Relaxed surfaces of AgI (F-43m)

Miller indices refer to the conventional cell with roughly a = 6.4 Å. A slab's termination, or an adsorbate's site, needn't be the most stable one. Unless it was free, the lattice is the bulk crystal's, which may come from another functional.

A (100) slab (8 Ag and 8 I atoms), relaxed in r2SCAN+rVV10:
16
Lattice="6.5176 0 0 0 6.5176 0 0 0 27.4353" pbc="T T F"
I 1.823 1.823 8.752
I 4.695 4.695 8.752
Ag 0 0 9.525
Ag 3.259 0 10.35
Ag 0 3.259 10.35
I 4.894 1.624 12.084
I 1.624 4.894 12.084
Ag 0 0 13.718
Ag 3.259 3.259 13.718
I 1.624 1.624 15.352
I 4.894 4.894 15.352
Ag 3.259 0 17.086
Ag 0 3.259 17.086
Ag 0 0 17.91
I 4.695 1.823 18.684
I 1.823 4.695 18.684

A (100) slab (8 Ag and 8 I atoms), relaxed in r2SCAN+rVV10:
16
Lattice="6.5176 0 0 0 6.5176 0 0 0 27.4353" pbc="T T F"
I 1.629 4.888 6.819
Ag 2.671 3.847 9.066
Ag 0.588 5.93 9.066
I 1.629 1.629 10.444
I 4.888 4.888 10.444
Ag 3.264 0.005 12.083
Ag 6.513 3.254 12.083
I 4.888 1.629 13.718
I 1.629 4.888 13.718
Ag 6.513 0.005 15.352
Ag 3.264 3.254 15.352
I 1.629 1.629 16.991
I 4.888 4.888 16.991
Ag 0.588 3.847 18.369
Ag 2.671 5.93 18.369
I 1.629 4.888 20.616
